Relaxed surfaces of Mg6GeO8 (Cmcm)

Miller indices refer to the conventional cell with roughly a = 5.9 Å, b = 11.9 Å, c = 8.4 Å. A slab's termination, or an adsorbate's site, needn't be the most stable one. Unless it was free, the lattice is the bulk crystal's, which may come from another functional.

A (120) slab (10 Ge, 60 Mg and 80 O atoms), relaxed in r2SCAN:
150
Lattice="8.4184 0 0 0 16.6736 0 0 0 23.0445" pbc="T T F"
O 6.314 3.243 7.147
O 2.105 15.647 7.094
O 4.245 1.045 7.35
O 8.383 1.045 7.35
O 6.314 6.977 7.305
Mg 0.008 7.245 7.294
Mg 4.201 7.245 7.294
O 2.105 7.517 7.299
O 0.278 9.38 7.295
O 3.932 9.38 7.295
Mg 4.318 11.428 7.342
Mg 8.31 11.428 7.342
Mg 6.314 13.575 7.342
Mg 2.105 0.942 7.401
Mg 6.314 1.108 7.428
Mg 0.036 3.13 7.352
Mg 4.173 3.13 7.352
O 4.484 5.144 7.363
O 8.143 5.144 7.363
O 2.105 11.319 7.353
O 6.314 11.62 7.371
O 0.055 13.549 7.353
O 4.154 13.549 7.353
Mg 2.105 13.644 7.423
Mg 0.081 15.63 7.381
Mg 4.129 15.63 7.381
O 6.314 15.629 7.444
O 2.105 2.998 7.485
Ge 2.105 9.378 7.484
Ge 6.314 5.093 7.556
Mg 6.314 7.328 9.348
O 2.105 9.362 9.333
O 6.314 0.833 9.439
Mg 0.014 1.027 9.432
Mg 4.195 1.027 9.432
O 2.105 1.196 9.448
O 0.214 3.123 9.426
Ge 2.105 3.134 9.377
O 3.995 3.123 9.426
Mg 0.021 5.172 9.434
Mg 4.188 5.172 9.434
O 6.314 5.252 9.414
Mg 2.105 7.236 9.438
O 0.038 7.271 9.406
O 4.172 7.271 9.406
Mg 4.228 9.35 9.439
Mg 8.399 9.35 9.439
Mg 6.314 11.444 9.418
Mg 4.213 13.535 9.442
Mg 8.415 13.535 9.442
O 6.314 13.678 9.381
O 2.105 5.095 9.519
Mg 2.105 11.405 9.495
O 4.225 11.426 9.455
O 8.402 11.426 9.455
O 2.105 13.448 9.542
O 4.44 15.607 9.451
Ge 6.314 15.572 9.489
O 8.188 15.607 9.451
O 6.314 9.34 9.616
O 2.105 3.098 11.318
O 6.314 7.359 11.421
O 6.314 15.709 11.43
O 0.03 1.018 11.514
Mg 2.105 1.008 11.513
O 4.179 1.018 11.514
Mg 6.314 1.085 11.46
Mg 0 3.096 11.522
Mg 4.209 3.096 11.522
O 4.239 5.174 11.53
Mg 6.314 5.184 11.531
O 8.388 5.174 11.53
Mg 0.002 7.267 11.53
Mg 4.207 7.267 11.53
O 4.435 9.318 11.54
O 8.192 9.318 11.54
O 6.314 11.224 11.515
Mg 0 11.433 11.522
Mg 4.209 11.433 11.522
O 2.105 11.641 11.53
O 0.226 13.548 11.505
O 3.983 13.548 11.505
Ge 2.105 13.576 11.48
Mg 4.211 15.599 11.514
Mg 8.416 15.599 11.514
Mg 2.105 5.107 11.584
O 2.105 7.157 11.615
Ge 6.314 9.29 11.565
O 2.105 15.507 11.624
O 6.314 3.094 11.726
O 2.105 13.526 13.428
O 6.314 1.098 13.525
O 6.314 9.417 13.503
Mg 6.314 11.461 13.549
O 2.105 0.94 13.63
Mg 4.231 1.02 13.61
Mg 8.397 1.02 13.61
O 4.423 3.069 13.619
O 8.205 3.069 13.619
O 6.314 4.997 13.597
Mg 4.223 5.165 13.613
Mg 8.404 5.165 13.613
O 2.105 5.36 13.605
O 0.231 7.258 13.594
Ge 2.105 7.293 13.555
O 3.978 7.258 13.594
Mg 0.004 9.331 13.603
Mg 4.206 9.331 13.603
O 0.016 11.44 13.59
Mg 2.105 11.422 13.627
O 4.193 11.44 13.59
Mg 0.019 13.515 13.605
Mg 4.19 13.515 13.605
O 4.247 15.595 13.638
Mg 6.314 15.629 13.606
O 8.381 15.595 13.638
Ge 6.314 3.058 13.668
O 2.105 9.188 13.663
O 6.314 13.504 13.712
Mg 2.105 15.538 13.696
Ge 2.105 1.099 15.488
O 6.314 3.194 15.56
Mg 2.105 5.084 15.616
Mg 6.314 5.251 15.643
O 2.105 7.237 15.601
Mg 6.314 9.222 15.621
Ge 6.314 13.488 15.561
O 0.275 1.048 15.682
O 3.934 1.048 15.682
Mg 4.246 3.063 15.693
Mg 8.382 3.063 15.693
O 0.036 5.147 15.695
O 4.174 5.147 15.695
Mg 4.29 7.236 15.663
Mg 8.338 7.236 15.663
Mg 2.105 9.29 15.702
O 4.264 9.316 15.692
O 8.363 9.316 15.692
O 2.105 11.245 15.674
Mg 0.109 11.438 15.703
Mg 4.1 11.438 15.703
O 6.314 11.547 15.692
O 4.487 13.486 15.749
O 8.141 13.486 15.749
O 6.314 15.349 15.745
O 2.105 15.889 15.74
Mg 4.218 15.621 15.75
Mg 8.41 15.621 15.75
O 2.105 2.949 15.897
O 6.314 7.219 15.951

A (001) slab (4 Ge, 24 Mg and 32 O atoms), relaxed in r2SCAN with the first 30 atoms held:
60
Lattice="5.8828 0 0 2.9414 5.9072 0 0 0 29.2756" pbc="T T F"
O 5.883 1.451 11.369
Mg 1.457 0 11.593
Mg 4.426 0 11.593
O 2.941 1.485 11.63
Mg 1.471 2.954 11.593
Mg 4.412 2.954 11.593
O 5.883 4.422 11.555
O 2.941 4.457 11.816
Mg 2.941 1.473 13.697
O 1.606 3.093 13.697
O 4.277 3.093 13.697
Mg 5.883 4.341 13.697
Ge 2.941 4.5 13.697
O 4.405 5.775 13.697
O 7.36 5.775 13.697
O 2.941 4.457 15.578
Mg 1.457 0 15.802
Mg 4.426 0 15.802
O 2.941 1.485 15.764
Mg 1.471 2.954 15.802
Mg 4.412 2.954 15.802
O 5.883 4.422 15.839
O 5.883 1.451 16.025
O 1.464 0.132 17.906
O 4.419 0.132 17.906
Ge 5.883 1.407 17.906
Mg 2.941 1.566 17.906
O 4.547 2.815 17.906
O 7.218 2.815 17.906
Mg 5.883 4.434 17.906
O 2.941 4.456 7.078
O 2.941 1.488 7.356
Mg 1.537 3.022 7.43
Mg 4.346 3.022 7.43
O 5.883 4.427 7.439
Mg 4.396 5.857 7.421
Mg 7.369 5.857 7.421
O 5.883 1.462 7.541
O 1.453 0.134 9.493
O 4.43 0.134 9.493
Ge 5.883 1.411 9.477
Mg 2.941 1.556 9.474
O 4.551 2.811 9.493
O 7.214 2.811 9.493
Mg 5.883 4.429 9.496
O 5.883 1.454 19.793
Mg 1.47 0.003 20.008
Mg 4.413 0.003 20.008
Mg 4.412 2.956 20.01
Mg 7.354 2.956 20.01
O 5.883 4.411 19.971
O 2.941 1.486 20.067
O 2.941 4.466 20.155
Ge 2.941 4.534 22.002
Mg 5.883 4.293 22.149
O 4.4 5.734 22.121
O 7.365 5.734 22.121
Mg 2.941 1.493 22.155
O 1.663 3.142 22.152
O 4.219 3.142 22.152

A (130) slab (8 Ge, 48 Mg and 64 O atoms), relaxed in r2SCAN with the first 46 atoms held:
120
Lattice="8.4184 0 0 0 10.6189 0 0 0 27.0196" pbc="T T F"
O 4.247 5.665 11.236
Mg 6.314 5.671 11.226
O 8.381 5.665 11.236
Mg 2.105 5.62 11.303
O 2.105 3.591 11.447
Mg 0 3.626 11.638
Mg 4.209 3.626 11.638
O 6.314 3.661 11.829
O 0.037 1.587 12.04
Mg 2.105 1.58 12.05
O 4.172 1.587 12.04
Mg 6.314 1.632 11.973
O 6.314 10.225 12.342
Mg 0 10.146 12.448
Mg 4.209 10.146 12.448
O 2.105 10.078 12.562
O 0.223 8.128 12.843
O 3.986 8.128 12.843
Ge 2.105 8.153 12.807
O 2.105 6.26 13.234
O 6.314 5.88 13.315
Mg 0 6.07 13.274
Mg 4.209 6.07 13.274
O 4.433 4.012 13.705
Ge 6.314 3.987 13.741
O 8.195 4.012 13.705
O 6.314 2.062 13.986
Mg 0 1.994 14.1
Mg 4.209 1.994 14.1
O 2.105 1.915 14.206
O 4.247 10.553 14.509
Mg 6.314 10.56 14.498
O 8.381 10.553 14.509
Mg 2.105 10.508 14.576
O 2.105 8.479 14.72
Mg 0 8.514 14.91
Mg 4.209 8.514 14.91
O 6.314 8.549 15.101
Mg 6.314 6.52 15.245
O 0.037 6.475 15.312
Mg 2.105 6.469 15.322
O 4.172 6.475 15.312
O 6.314 4.495 15.615
Mg 0 4.415 15.721
Mg 4.209 4.415 15.721
O 2.105 4.348 15.835
O 4.656 4.633 7.125
O 7.971 4.633 7.125
O 6.314 2.581 7.454
Mg 0.086 2.705 7.542
Mg 4.124 2.705 7.542
Ge 6.314 4.353 7.557
O 2.105 2.688 7.696
O 0.001 0.715 7.983
O 4.208 0.715 7.983
Mg 2.105 0.645 8.062
Mg 6.314 0.72 8.052
O 2.105 9.291 8.133
Mg 0.098 9.34 8.411
Mg 4.112 9.34 8.411
O 6.314 9.351 8.463
O 0.033 7.348 8.803
O 4.176 7.348 8.803
Mg 2.105 7.431 8.837
Mg 6.314 7.376 8.752
Mg 0.069 5.325 9.038
Mg 4.14 5.325 9.038
O 6.314 5.357 9.1
O 2.105 5.204 9.235
Ge 2.105 3.241 9.533
O 0.22 3.24 9.559
O 3.989 3.24 9.559
Mg 0.016 1.17 10.009
Mg 4.193 1.17 10.009
O 2.105 1.351 9.995
O 6.314 0.962 10.057
O 4.447 9.733 10.443
O 8.181 9.733 10.443
Ge 6.314 9.704 10.497
O 6.314 7.797 10.728
Mg 4.211 7.705 10.839
Mg 8.417 7.705 10.839
O 2.105 7.65 10.946
O 0.233 2.409 16.114
Ge 2.105 2.437 16.082
O 3.977 2.409 16.114
O 6.314 0.164 16.548
Mg 4.224 0.335 16.526
Mg 8.404 0.335 16.526
O 2.105 0.538 16.489
O 4.416 8.918 16.946
O 8.211 8.918 16.946
Ge 6.314 8.897 17.004
Mg 4.247 6.9 17.338
Mg 8.381 6.9 17.338
O 6.314 6.981 17.252
O 2.105 6.806 17.408
O 4.236 4.816 17.92
O 8.391 4.816 17.92
Mg 6.314 4.717 18.031
Mg 2.105 4.775 17.981
O 2.105 2.736 18.065
Mg 4.313 2.719 18.116
Mg 8.315 2.719 18.116
O 6.314 2.737 18.349
Mg 2.105 0.662 18.51
Mg 6.314 0.801 18.494
O 0.038 0.736 18.569
O 4.172 0.736 18.569
O 6.314 9.424 18.831
Mg 4.253 9.368 18.967
Mg 8.375 9.368 18.967
Ge 2.105 7.418 19.162
O 2.105 9.295 19.208
O 0.273 7.456 19.332
O 3.937 7.456 19.332
O 2.105 5.678 19.892
Mg 4.426 5.656 19.863
Mg 8.201 5.656 19.863
O 6.314 5.318 19.962
